Relaxed structures from a DFT study of interstitial Al at the Si core of the basal 90° Shockley partial in SiC (P63mc)

They can include metastable forms and reference structures, such as a clean host or a free molecule. Learned potentials proposed many of the starting structures, and made any amorphous part.

The defect in the dipole's cell (AlC448Si448, charge +2, net moment 1 μB), relaxed in r2SCAN:
897
Lattice="19.5527 -20.1928 -1.5565 17.7566 20.1928 1.5522 0 0 12.3107" pbc="T T T"
Si 8.974 -2.386 -0.183
C 8.89 -5.505 -0.062
C 17.588 -17.963 -0.013
Si 19.384 -17.339 -0.009
C 19.462 -15.447 -0.011
Si 15.95 -14.789 -0.012
Si 21.252 -14.821 -0.012
C 15.973 -12.902 -0.011
C 21.287 -12.918 -0.015
Si 14.211 -12.27 -0.012
Si 19.517 -12.285 -0.013
Si 24.856 -12.308 -0.023
C 14.205 -10.401 -0.012
C 19.522 -10.394 -0.012
C 24.867 -10.393 -0.02
Si 12.43 -9.787 -0.014
Si 17.743 -9.764 -0.011
Si 23.084 -9.755 -0.014
Si 28.435 -9.759 -0.026
C 12.41 -7.916 -0.018
C 17.718 -7.872 -0.009
C 23.074 -7.842 -0.011
C 28.443 -7.82 -0.028
Si 8.883 -7.353 -0.034
Si 14.168 -7.281 -0.01
Si 19.485 -7.242 -0.008
Si 24.854 -7.202 -0.011
Si 30.24 -7.207 -0.027
C 14.126 -5.405 -0.006
C 19.427 -5.352 -0.004
C 24.823 -5.286 -0.007
C 30.264 -5.283 -0.031
Si 10.643 -4.886 -0.017
Si 5.413 -4.812 -0.02
Si 15.867 -4.747 -0.002
Si 21.187 -4.711 -0.003
Si 32.093 -4.693 -0.018
Si 26.61 -4.627 0.011
C 10.652 -3.056 -0.006
C 5.497 -2.927 -0.018
C 15.766 -2.856 0.008
C 21.06 -2.815 0.006
C 32.175 -2.786 -0.019
Si 13.98 -2.252 0.008
Si 3.799 -2.238 0.011
Si 19.238 -2.198 0.008
Si 24.617 -2.124 0.035
Si 30.394 -2.119 -0.028
C 13.778 -0.365 0.034
C 19.018 -0.313 0.021
C 24.195 -0.256 0.03
C 36.01 -0.301 -0.002
Si 17.213 0.313 0.025
C 26.546 -2.699 0.067
C 4.063 -0.345 0.071
Si 5.939 0.245 0.123
Si 11.985 0.23 0.075
Si 27.141 0.588 0.455
Si 9.404 0.206 1.203
C 8.074 -3.028 1.365
C 8.967 2.097 1.414
C 20.243 -17.977 1.532
C 22.126 -15.463 1.528
C 16.814 -15.429 1.526
Si 18.595 -14.804 1.526
Si 23.926 -14.849 1.52
C 13.328 -12.881 1.528
C 18.627 -12.91 1.526
C 23.957 -12.936 1.518
Si 16.862 -12.277 1.526
Si 22.183 -12.294 1.523
C 11.55 -10.409 1.527
C 16.861 -10.396 1.527
C 22.192 -10.393 1.524
C 27.542 -10.405 1.514
Si 9.773 -9.805 1.525
Si 15.085 -9.773 1.527
Si 20.408 -9.762 1.527
Si 25.762 -9.757 1.52
C 9.764 -7.944 1.513
C 15.06 -7.892 1.527
C 20.387 -7.862 1.53
C 25.762 -7.831 1.523
Si 11.528 -7.324 1.527
Si 16.82 -7.256 1.53
Si 22.161 -7.23 1.53
Si 27.551 -7.197 1.519
C 6.259 -5.457 1.517
C 11.507 -5.464 1.531
C 16.765 -5.371 1.535
C 22.108 -5.333 1.534
C 27.558 -5.276 1.518
Si 8.031 -4.877 1.459
Si 13.238 -4.786 1.533
Si 18.515 -4.727 1.537
Si 23.877 -4.685 1.533
Si 29.388 -4.665 1.522
C 2.899 -2.871 1.541
C 13.163 -2.896 1.546
C 18.396 -2.834 1.546
C 23.748 -2.788 1.543
C 29.453 -2.758 1.526
Si 6.377 -2.358 1.527
Si 11.392 -2.31 1.529
Si 21.905 -2.18 1.547
Si 33.125 -2.177 1.527
C 1.356 -0.316 1.548
C 33.35 -0.28 1.519
Si 35.173 0.34 1.533
Si 29.955 0.417 1.518
Si 24.979 0.546 1.497
C 30.097 2.295 1.55
Si 5.189 2.799 1.544
Si 10.75 2.759 1.517
Si 31.88 2.905 1.54
C 5.253 4.701 1.534
C 10.688 4.662 1.531
C 16.065 4.714 1.549
C 31.928 4.784 1.542
Si 7.06 5.31 1.507
Si 12.468 5.317 1.542
Si 28.431 5.469 1.546
C 7.08 7.234 1.523
C 12.444 7.229 1.541
C 17.799 7.252 1.548
C 28.428 7.325 1.543
Si 10.655 7.854 1.536
Si 16.013 7.871 1.545
Si 21.339 7.891 1.549
Si 26.652 7.924 1.548
C 10.659 9.775 1.537
C 16.01 9.765 1.544
C 21.33 9.765 1.545
C 26.645 9.778 1.539
Si 14.233 10.401 1.542
Si 19.559 10.397 1.545
Si 24.867 10.385 1.542
C 24.867 12.249 1.536
C 14.257 12.31 1.543
C 19.576 12.286 1.544
Si 16.048 12.929 1.545
Si 21.351 12.899 1.543
C 16.105 14.825 1.548
C 21.395 14.78 1.543
Si 17.902 15.45 1.549
Si 16.594 -2.216 1.551
Si 27.65 -2.132 1.564
C 11.152 -0.42 1.596
C 16.376 -0.33 1.573
C 21.646 -0.295 1.561
Si 3.163 0.304 1.566
Si 14.556 0.286 1.592
Si 19.853 0.33 1.56
C 3.361 2.196 1.55
C 14.376 2.18 1.556
C 19.711 2.222 1.555
C 24.905 2.396 1.568
Si 16.144 2.825 1.555
Si 21.448 2.874 1.556
Si 26.652 3.032 1.594
C 21.39 4.752 1.555
C 26.662 4.865 1.573
Si 17.833 5.358 1.55
Si 23.136 5.413 1.558
C 23.118 7.285 1.551
C 18.015 17.348 1.557
Si 16.27 17.994 1.554
C 28.179 -0.255 1.692
C 6.749 -0.522 1.759
C 8.278 -0.526 2.474
Si 8.809 -2.357 2.908
Si 8.883 -7.339 3.047
C 8.879 -5.481 3.022
Si 26.613 -4.646 3.039
C 26.551 -2.713 3.002
Si 24.643 -2.134 3.046
C 24.327 -0.243 3.047
Si 7.944 2.721 2.972
C 7.956 4.645 3.026
C 17.592 -17.96 3.063
Si 19.384 -17.336 3.068
C 19.461 -15.444 3.066
Si 15.964 -14.773 3.067
Si 21.251 -14.819 3.065
C 15.982 -12.893 3.067
C 21.286 -12.918 3.063
Si 14.215 -12.27 3.067
Si 19.516 -12.285 3.065
Si 24.858 -12.312 3.055
C 14.208 -10.402 3.067
C 19.521 -10.394 3.066
C 24.868 -10.398 3.059
Si 12.433 -9.792 3.066
Si 17.742 -9.765 3.067
Si 23.084 -9.759 3.064
Si 28.437 -9.767 3.055
C 12.416 -7.927 3.061
C 17.716 -7.874 3.069
C 23.072 -7.847 3.067
C 28.447 -7.838 3.056
Si 14.17 -7.282 3.065
Si 19.483 -7.244 3.07
Si 24.853 -7.209 3.064
Si 30.241 -7.214 3.065
C 14.128 -5.407 3.067
C 19.424 -5.354 3.074
C 24.822 -5.295 3.063
C 30.267 -5.29 3.072
Si 5.414 -4.818 3.066
Si 10.617 -4.831 3.052
Si 15.866 -4.746 3.075
Si 21.183 -4.713 3.074
Si 32.096 -4.697 3.067
C 5.502 -2.941 3.074
C 10.574 -2.937 3.059
C 15.761 -2.854 3.086
C 21.057 -2.818 3.082
C 32.182 -2.79 3.075
Si 3.793 -2.247 3.081
Si 13.97 -2.247 3.091
Si 19.241 -2.201 3.086
Si 30.402 -2.123 3.078
C 13.689 -0.365 3.147
C 3.978 -0.349 3.11
C 19.031 -0.315 3.097
C 36.024 -0.301 3.069
C 30.749 -0.23 3.059
Si 5.771 0.242 3.146
Si 0.524 0.324 3.09
Si 17.229 0.313 3.101
Si 22.493 0.361 3.076
Si 32.563 0.375 3.07
C 6.073 2.133 3.067
C 11.659 2.122 3.089
C 17.063 2.206 3.092
C 22.342 2.248 3.096
C 32.72 2.262 3.075
C 27.538 2.38 3.121
Si 2.499 2.834 3.092
Si 13.447 2.785 3.095
Si 18.813 2.847 3.093
Si 24.051 2.944 3.119
Si 34.504 2.877 3.076
Si 29.304 3.006 3.083
C 13.375 4.683 3.083
C 18.738 4.731 3.09
C 24.027 4.805 3.107
C 29.304 4.849 3.081
Si 9.76 5.28 3.065
Si 15.153 5.337 3.087
Si 20.494 5.377 3.093
Si 31.081 5.444 3.081
Si 25.774 5.463 3.106
C 9.76 7.21 3.073
C 15.123 7.24 3.084
C 20.464 7.262 3.089
C 25.769 7.318 3.091
Si 7.981 7.863 3.065
Si 13.334 7.861 3.082
Si 18.682 7.88 3.086
Si 23.991 7.908 3.09
Si 29.315 7.927 3.081
C 13.334 9.768 3.08
C 18.675 9.765 3.084
C 23.983 9.769 3.083
Si 11.556 10.417 3.076
Si 16.902 10.399 3.083
Si 22.211 10.392 3.083
C 11.572 12.345 3.075
C 16.925 12.297 3.082
C 22.219 12.27 3.081
Si 13.373 12.949 3.079
Si 18.706 12.917 3.084
Si 23.992 12.869 3.075
C 18.762 14.807 3.085
C 13.418 14.854 3.081
Si 20.547 15.427 3.085
Si 15.233 15.466 3.084
C 15.335 17.369 3.088
Si 18.926 17.98 3.093
Si 11.813 0.221 3.192
Si 27.731 0.567 3.27
Si 8.341 0.215 4.295
C 8.059 -3.007 4.498
C 8.797 2.083 4.504
C 20.241 -17.976 4.607
C 22.125 -15.461 4.603
C 16.817 -15.428 4.605
Si 18.597 -14.803 4.607
Si 23.926 -14.847 4.596
C 13.329 -12.882 4.607
C 18.628 -12.909 4.605
C 23.957 -12.935 4.595
Si 16.863 -12.276 4.607
Si 22.182 -12.295 4.601
C 11.55 -10.412 4.605
C 16.861 -10.396 4.607
C 22.191 -10.395 4.603
C 27.541 -10.407 4.594
Si 9.774 -9.808 4.6
Si 15.086 -9.772 4.606
Si 20.408 -9.762 4.605
Si 25.761 -9.758 4.598
C 9.766 -7.947 4.586
C 15.06 -7.89 4.606
C 20.388 -7.861 4.608
C 25.76 -7.834 4.601
Si 11.527 -7.322 4.591
Si 16.82 -7.256 4.609
Si 22.162 -7.23 4.606
Si 27.548 -7.197 4.591
C 6.26 -5.464 4.598
C 11.505 -5.459 4.585
C 16.765 -5.372 4.613
C 22.111 -5.33 4.609
C 27.539 -5.27 4.583
Si 8.022 -4.868 4.558
Si 13.244 -4.797 4.607
Si 18.515 -4.728 4.615
Si 23.882 -4.681 4.6
Si 29.346 -4.625 4.599
C 2.9 -2.866 4.621
C 13.177 -2.918 4.619
C 18.398 -2.835 4.623
C 23.771 -2.772 4.596
C 29.339 -2.633 4.61
Si 11.411 -2.363 4.63
Si 6.38 -2.298 4.61
Si 16.597 -2.217 4.625
Si 21.923 -2.182 4.611
Si 33.168 -2.175 4.595
Si 27.342 -2.12 4.581
C 1.37 -0.316 4.64
C 16.392 -0.331 4.635
C 21.688 -0.296 4.62
C 26.791 -0.275 4.564
C 33.402 -0.28 4.59
Si 14.583 0.288 4.648
Si 19.873 0.33 4.628
Si 35.194 0.342 4.606
Si 25.069 0.403 4.616
Si 30.034 0.559 4.596
C 3.375 2.191 4.634
C 14.392 2.182 4.629
C 19.716 2.22 4.632
C 24.961 2.291 4.633
C 30.165 2.404 4.615
Si 10.681 2.687 4.601
Si 5.209 2.784 4.628
Si 16.152 2.827 4.629
Si 21.454 2.868 4.637
Si 26.665 3 4.646
Si 31.923 2.951 4.616
C 10.655 4.622 4.611
C 5.26 4.691 4.614
C 16.069 4.716 4.625
C 21.393 4.749 4.633
C 26.666 4.841 4.635
C 31.951 4.816 4.619
Si 7.068 5.296 4.587
Si 12.451 5.297 4.619
Si 17.835 5.359 4.627
Si 23.138 5.413 4.641
Si 28.432 5.461 4.625
C 7.083 7.226 4.601
C 12.437 7.217 4.618
C 17.8 7.252 4.625
C 23.118 7.283 4.631
C 28.428 7.319 4.621
Si 10.655 7.853 4.612
Si 16.014 7.871 4.622
Si 21.339 7.89 4.628
Si 26.652 7.917 4.629
C 10.661 9.771 4.613
C 16.01 9.766 4.621
C 21.33 9.765 4.623
C 26.644 9.772 4.618
Si 14.234 10.403 4.618
Si 19.559 10.396 4.623
Si 24.869 10.385 4.62
C 14.258 12.31 4.616
C 19.575 12.285 4.622
C 24.868 12.253 4.614
Si 16.048 12.929 4.62
Si 21.35 12.898 4.621
C 16.106 14.824 4.62
C 21.394 14.778 4.622
Si 17.904 15.45 4.624
C 18.019 17.349 4.629
Si 16.275 17.994 4.624
C 6.596 -0.402 4.689
Si 3.19 0.3 4.667
C 11.02 -0.534 4.84
C 9.48 -0.554 5.516
Si 27.806 0.548 5.825
Si 8.973 -2.386 5.973
C 17.595 -17.962 6.143
Si 19.387 -17.338 6.147
C 19.463 -15.446 6.145
Si 15.953 -14.789 6.143
Si 21.253 -14.82 6.144
C 15.975 -12.902 6.144
C 21.288 -12.918 6.142
Si 14.213 -12.268 6.145
Si 19.517 -12.285 6.144
Si 24.857 -12.308 6.134
C 14.206 -10.399 6.144
C 19.522 -10.394 6.145
C 24.867 -10.393 6.139
Si 12.43 -9.788 6.143
Si 17.743 -9.764 6.146
Si 23.081 -9.76 6.142
Si 28.436 -9.761 6.134
C 12.41 -7.917 6.138
C 17.718 -7.872 6.147
C 23.068 -7.851 6.145
C 28.446 -7.824 6.134
Si 8.883 -7.353 6.122
Si 14.169 -7.281 6.145
Si 19.485 -7.242 6.148
Si 24.845 -7.214 6.139
Si 30.248 -7.221 6.123
C 8.89 -5.506 6.094
C 14.126 -5.406 6.15
C 24.803 -5.311 6.143
C 30.285 -5.311 6.108
Si 10.643 -4.886 6.139
Si 5.413 -4.813 6.135
Si 21.188 -4.71 6.149
Si 26.579 -4.662 6.101
Si 32.11 -4.696 6.129
C 10.651 -3.056 6.15
C 5.495 -2.927 6.138
C 26.459 -2.784 6.056
C 32.229 -2.792 6.112
Si 24.635 -2.153 6.146
Si 30.464 -2.117 6.123
C 36.023 -0.301 6.149
C 30.821 -0.22 6.098
Si 32.597 0.376 6.125
C 11.685 2.123 6.145
C 27.554 2.344 6.144
Si 7.955 2.725 6.091
C 7.96 4.648 6.125
Si 9.76 5.284 6.145
Si 7.981 7.863 6.144
C 11.582 12.325 6.15
C 19.428 -5.352 6.152
Si 15.867 -4.748 6.154
C 15.766 -2.857 6.164
C 21.068 -2.813 6.154
Si 13.98 -2.253 6.164
Si 3.797 -2.238 6.167
Si 19.246 -2.2 6.16
C 13.777 -0.366 6.189
C 4.061 -0.344 6.227
C 19.037 -0.315 6.168
C 24.296 -0.265 6.162
Si 11.984 0.23 6.23
Si 0.515 0.325 6.167
Si 17.222 0.312 6.176
Si 22.492 0.352 6.166
C 6.103 2.142 6.184
C 17.061 2.205 6.171
C 22.354 2.242 6.173
C 32.729 2.265 6.152
Si 2.496 2.837 6.167
Si 13.459 2.796 6.158
Si 18.813 2.844 6.171
Si 24.077 2.914 6.171
Si 34.509 2.879 6.157
Si 29.306 2.999 6.16
C 13.38 4.69 6.159
C 18.737 4.73 6.167
C 24.038 4.78 6.173
C 29.306 4.844 6.163
Si 15.156 5.34 6.161
Si 20.494 5.375 6.169
Si 25.789 5.428 6.184
Si 31.081 5.442 6.159
C 9.761 7.213 6.151
C 15.125 7.241 6.161
C 20.463 7.26 6.166
C 25.775 7.294 6.17
Si 13.335 7.859 6.156
Si 18.681 7.88 6.164
Si 23.997 7.899 6.168
Si 29.314 7.922 6.161
C 13.338 9.765 6.155
C 18.675 9.765 6.162
C 23.987 9.763 6.16
Si 11.56 10.409 6.152
Si 16.901 10.399 6.16
Si 22.214 10.388 6.161
C 16.923 12.298 6.16
C 22.22 12.267 6.159
Si 13.378 12.944 6.155
Si 18.705 12.918 6.161
Si 23.993 12.865 6.154
C 13.432 14.845 6.153
C 18.761 14.808 6.163
Si 20.547 15.43 6.163
Si 15.242 15.464 6.159
C 15.362 17.363 6.158
Si 18.926 17.98 6.173
Si 5.938 0.245 6.279
C 28.341 -0.392 7.228
Al 27.817 -2.437 7.421
Si 9.403 0.206 7.359
C 8.073 -3.029 7.52
Si 8.031 -4.877 7.614
Si 29.989 0.394 7.629
C 8.967 2.097 7.57
C 20.242 -17.978 7.689
C 22.126 -15.463 7.684
C 16.813 -15.431 7.682
Si 18.594 -14.805 7.682
Si 23.926 -14.848 7.677
C 13.329 -12.882 7.683
C 18.627 -12.91 7.682
C 23.957 -12.935 7.675
Si 16.862 -12.277 7.682
Si 22.182 -12.293 7.681
C 11.55 -10.413 7.681
C 16.861 -10.396 7.683
C 22.192 -10.391 7.683
C 27.542 -10.403 7.672
Si 9.774 -9.808 7.679
Si 15.086 -9.773 7.683
Si 20.409 -9.761 7.684
Si 25.764 -9.751 7.676
C 9.765 -7.946 7.667
C 15.061 -7.892 7.683
C 20.389 -7.86 7.687
C 25.767 -7.817 7.678
Si 11.528 -7.324 7.682
Si 16.821 -7.256 7.687
Si 22.163 -7.226 7.683
Si 27.555 -7.176 7.674
C 6.259 -5.458 7.672
C 11.507 -5.465 7.687
C 16.767 -5.371 7.691
C 22.111 -5.328 7.689
C 27.571 -5.21 7.661
Si 13.238 -4.786 7.688
Si 18.517 -4.727 7.692
Si 23.878 -4.675 7.68
Si 29.471 -4.685 7.675
C 2.897 -2.871 7.697
C 13.163 -2.896 7.702
C 18.402 -2.833 7.7
C 23.76 -2.776 7.69
C 29.678 -2.84 7.672
Si 6.376 -2.358 7.683
Si 11.392 -2.31 7.684
Si 16.597 -2.216 7.705
Si 21.913 -2.177 7.695
Si 33.15 -2.179 7.68
C 1.354 -0.316 7.707
C 16.38 -0.331 7.723
C 21.672 -0.293 7.707
C 33.396 -0.282 7.673
Si 3.162 0.304 7.724
Si 14.558 0.286 7.745
Si 19.868 0.33 7.706
Si 35.193 0.339 7.69
Si 24.961 0.456 7.734
C 3.36 2.196 7.707
C 14.376 2.18 7.71
C 19.717 2.221 7.708
C 24.953 2.309 7.723
C 30.093 2.294 7.694
Si 5.189 2.799 7.7
Si 10.75 2.759 7.673
Si 16.144 2.824 7.708
Si 21.456 2.868 7.71
Si 26.703 2.902 7.739
Si 31.881 2.902 7.691
C 5.253 4.701 7.69
C 10.688 4.662 7.687
C 16.065 4.714 7.703
C 21.394 4.748 7.708
C 26.683 4.78 7.717
C 31.931 4.784 7.695
Si 7.06 5.31 7.663
Si 12.468 5.317 7.697
Si 17.832 5.358 7.704
Si 23.144 5.398 7.711
Si 28.431 5.452 7.704
C 7.08 7.234 7.68
C 12.445 7.229 7.696
C 17.798 7.251 7.702
C 23.12 7.274 7.705
C 28.426 7.313 7.699
Si 10.656 7.855 7.691
Si 16.012 7.871 7.7
Si 21.341 7.887 7.703
Si 26.654 7.914 7.702
C 10.66 9.776 7.692
C 16.01 9.766 7.699
C 21.332 9.762 7.7
C 26.645 9.771 7.694
Si 14.233 10.402 7.697
Si 19.56 10.396 7.7
Si 24.869 10.381 7.697
C 24.867 12.247 7.692
C 14.256 12.31 7.697
C 19.576 12.285 7.7
Si 16.047 12.928 7.699
Si 21.351 12.898 7.698
C 16.105 14.824 7.701
C 21.394 14.779 7.699
Si 17.903 15.449 7.703
C 18.018 17.346 7.709
Si 16.275 17.994 7.704
C 11.151 -0.42 7.751
C 6.748 -0.522 7.914
Si 26.944 -0.455 8.337
C 8.278 -0.526 8.629
Si 8.809 -2.357 9.063
Si 7.944 2.721 9.128
C 17.584 -17.962 9.22
Si 19.379 -17.337 9.224
C 19.459 -15.446 9.222
Si 15.96 -14.777 9.222
Si 21.249 -14.82 9.221
C 15.98 -12.896 9.222
C 21.285 -12.918 9.219
Si 14.213 -12.273 9.223
Si 19.515 -12.285 9.221
Si 24.859 -12.309 9.211
C 14.208 -10.404 9.222
C 19.521 -10.394 9.222
C 24.87 -10.391 9.215
Si 12.433 -9.793 9.22
Si 17.742 -9.765 9.223
Si 23.088 -9.751 9.219
Si 28.435 -9.757 9.211
C 12.417 -7.927 9.216
C 17.717 -7.873 9.225
C 23.082 -7.831 9.221
C 28.444 -7.816 9.214
Si 8.883 -7.34 9.201
Si 14.171 -7.282 9.22
Si 19.485 -7.241 9.226
Si 24.865 -7.188 9.217
Si 30.247 -7.216 9.23
C 8.879 -5.481 9.177
C 14.129 -5.406 9.223
C 19.428 -5.351 9.231
C 30.281 -5.305 9.248
C 24.839 -5.248 9.216
Si 5.413 -4.818 9.221
Si 10.616 -4.831 9.207
Si 15.867 -4.746 9.23
Si 21.189 -4.709 9.23
Si 32.109 -4.696 9.229
Si 26.626 -4.589 9.186
C 5.501 -2.941 9.229
C 10.574 -2.937 9.214
C 15.762 -2.853 9.24
C 21.068 -2.813 9.238
C 32.219 -2.795 9.246
C 26.542 -2.45 9.184
Si 3.792 -2.247 9.237
Si 13.971 -2.247 9.246
Si 19.245 -2.198 9.24
Si 24.581 -2.104 9.233
Si 30.448 -2.13 9.219
C 19.031 -0.313 9.243
C 36.02 -0.301 9.237
C 30.783 -0.245 9.172
Si 32.571 0.365 9.202
C 6.073 2.133 9.223
C 11.659 2.122 9.244
C 17.062 2.206 9.245
C 32.717 2.257 9.229
Si 2.498 2.833 9.249
Si 13.447 2.785 9.249
Si 18.812 2.847 9.244
Si 34.501 2.875 9.23
Si 29.308 3.001 9.244
C 7.956 4.645 9.181
C 13.375 4.684 9.239
C 18.738 4.731 9.243
C 29.31 4.846 9.238
Si 9.76 5.281 9.221
Si 15.153 5.337 9.242
Si 20.494 5.376 9.244
Si 25.788 5.425 9.247
Si 31.082 5.442 9.235
C 9.76 7.212 9.229
C 15.123 7.24 9.24
C 20.463 7.261 9.242
C 25.775 7.292 9.238
Si 7.981 7.864 9.222
Si 13.334 7.861 9.237
Si 18.682 7.88 9.24
Si 23.997 7.898 9.24
Si 29.314 7.92 9.237
C 13.335 9.768 9.236
C 18.675 9.765 9.239
C 23.987 9.762 9.236
Si 11.558 10.417 9.232
Si 16.901 10.399 9.238
Si 22.214 10.388 9.238
C 11.574 12.343 9.234
C 16.923 12.298 9.238
C 22.22 12.267 9.236
Si 13.375 12.949 9.235
Si 18.705 12.917 9.239
Si 23.992 12.868 9.23
C 18.76 14.807 9.241
C 13.423 14.853 9.237
Si 20.546 15.427 9.24
Si 15.238 15.465 9.24
C 15.352 17.364 9.244
C 13.69 -0.365 9.301
C 3.977 -0.349 9.266
C 24.227 -0.243 9.289
Si 5.771 0.242 9.302
Si 11.813 0.221 9.346
Si 0.522 0.323 9.252
Si 17.229 0.314 9.251
Si 22.449 0.363 9.268
C 22.341 2.249 9.254
C 27.555 2.38 9.342
Si 24.068 2.914 9.266
C 24.035 4.781 9.253
Si 18.923 17.98 9.25
Si 27.859 0.672 10.012
Si 8.341 0.215 10.45
C 23.957 -12.934 10.749
C 27.54 -10.402 10.747
C 9.765 -7.947 10.74
Si 11.527 -7.322 10.746
Si 27.543 -7.17 10.747
C 11.505 -5.459 10.739
C 27.529 -5.201 10.745
Si 8.022 -4.868 10.713
C 8.06 -3.008 10.653
Si 30.032 0.53 10.677
C 8.797 2.084 10.659
Si 7.067 5.297 10.742
C 20.237 -17.976 10.762
C 22.125 -15.461 10.758
C 16.812 -15.432 10.761
Si 18.594 -14.806 10.762
Si 23.925 -14.846 10.751
C 13.325 -12.888 10.762
C 18.626 -12.911 10.761
Si 16.862 -12.277 10.762
Si 22.182 -12.292 10.755
C 11.55 -10.411 10.758
C 16.86 -10.396 10.762
C 22.193 -10.389 10.757
Si 9.773 -9.808 10.753
Si 15.085 -9.772 10.761
Si 20.41 -9.759 10.76
Si 25.762 -9.75 10.753
C 15.06 -7.89 10.761
C 20.392 -7.858 10.763
C 25.762 -7.817 10.756
Si 16.82 -7.255 10.764
Si 22.166 -7.223 10.763
C 6.26 -5.464 10.753
C 16.765 -5.37 10.768
C 22.119 -5.324 10.766
Si 13.244 -4.797 10.762
Si 18.516 -4.726 10.77
Si 23.89 -4.669 10.77
Si 29.347 -4.599 10.754
C 2.899 -2.865 10.778
C 13.178 -2.918 10.773
C 18.399 -2.833 10.777
C 23.776 -2.769 10.786
C 29.34 -2.614 10.754
Si 11.411 -2.363 10.784
Si 6.38 -2.298 10.765
Si 16.597 -2.216 10.779
Si 21.909 -2.174 10.783
Si 33.154 -2.177 10.767
Si 27.376 -2.026 10.847
C 6.597 -0.402 10.844
C 1.368 -0.316 10.8
C 16.392 -0.33 10.788
C 21.63 -0.295 10.792
C 33.363 -0.279 10.76
Si 3.189 0.299 10.825
Si 14.583 0.289 10.801
Si 19.843 0.331 10.79
Si 35.173 0.342 10.771
Si 25.026 0.407 10.84
C 3.375 2.191 10.79
C 14.391 2.182 10.783
C 19.707 2.223 10.786
C 24.946 2.295 10.81
C 30.157 2.384 10.78
Si 10.681 2.687 10.756
Si 5.209 2.784 10.783
Si 16.151 2.828 10.783
Si 21.444 2.875 10.787
Si 31.914 2.943 10.773
Si 26.65 3.006 10.843
C 10.655 4.623 10.767
C 5.26 4.691 10.77
C 16.069 4.716 10.78
C 21.39 4.753 10.785
C 26.661 4.845 10.807
C 31.947 4.809 10.774
Si 12.451 5.298 10.774
Si 17.835 5.36 10.782
Si 23.137 5.414 10.783
Si 28.432 5.453 10.784
C 7.083 7.227 10.757
C 12.436 7.219 10.774
C 17.8 7.253 10.78
C 23.118 7.284 10.779
C 28.429 7.314 10.778
Si 10.653 7.856 10.768
Si 16.014 7.872 10.778
Si 21.339 7.89 10.78
Si 26.653 7.912 10.777
C 10.659 9.778 10.77
C 16.01 9.766 10.776
C 21.33 9.765 10.777
C 26.644 9.769 10.77
Si 14.233 10.404 10.774
Si 19.559 10.396 10.778
Si 24.869 10.384 10.773
C 14.257 12.312 10.775
C 19.575 12.286 10.777
C 24.868 12.252 10.768
Si 16.047 12.93 10.777
Si 21.35 12.897 10.776
C 16.105 14.825 10.78
C 21.393 14.778 10.777
Si 17.903 15.45 10.781
C 18.017 17.349 10.788
Si 16.273 17.994 10.787
C 11.021 -0.533 10.994
C 26.779 -0.215 11.161
C 9.481 -0.554 11.671
Si 7.955 2.725 12.246
C 30.679 -0.225 12.26
Si 0.508 0.325 12.324
Si 22.433 0.358 12.331
Si 32.531 0.376 12.289
C 6.104 2.142 12.339
C 11.686 2.123 12.3
C 17.057 2.206 12.327
C 22.331 2.251 12.327
C 32.713 2.259 12.311
Si 2.494 2.836 12.322
Si 13.46 2.797 12.313
Si 18.809 2.846 12.327
Si 24.043 2.948 12.323
Si 34.5 2.874 12.313
Si 29.281 2.963 12.331
C 7.96 4.648 12.28
C 13.38 4.691 12.314
C 18.736 4.731 12.323
C 24.024 4.807 12.323
C 29.297 4.823 12.322
Si 9.76 5.285 12.3
Si 15.157 5.34 12.317
Si 20.493 5.378 12.324
Si 31.073 5.432 12.314
Si 25.774 5.46 12.335
C 9.76 7.215 12.306
C 15.125 7.241 12.316
C 20.464 7.263 12.32
C 25.769 7.316 12.322
Si 7.98 7.865 12.298
Si 13.335 7.86 12.312
Si 18.681 7.88 12.319
Si 23.991 7.907 12.319
Si 29.314 7.925 12.314
C 13.337 9.766 12.312
C 18.674 9.765 12.317
C 23.984 9.769 12.314
Si 11.56 10.411 12.311
Si 16.901 10.4 12.316
Si 22.211 10.391 12.316
C 11.582 12.328 12.315
C 16.923 12.298 12.316
C 22.219 12.269 12.314
Si 13.378 12.945 12.316
Si 18.705 12.918 12.317
Si 23.993 12.865 12.309
C 13.43 14.847 12.321
C 18.76 14.809 12.319
Si 20.547 15.43 12.319
Si 15.239 15.465 12.321
C 15.353 17.366 12.328
Si 18.925 17.98 12.331
C 27.51 2.372 12.392
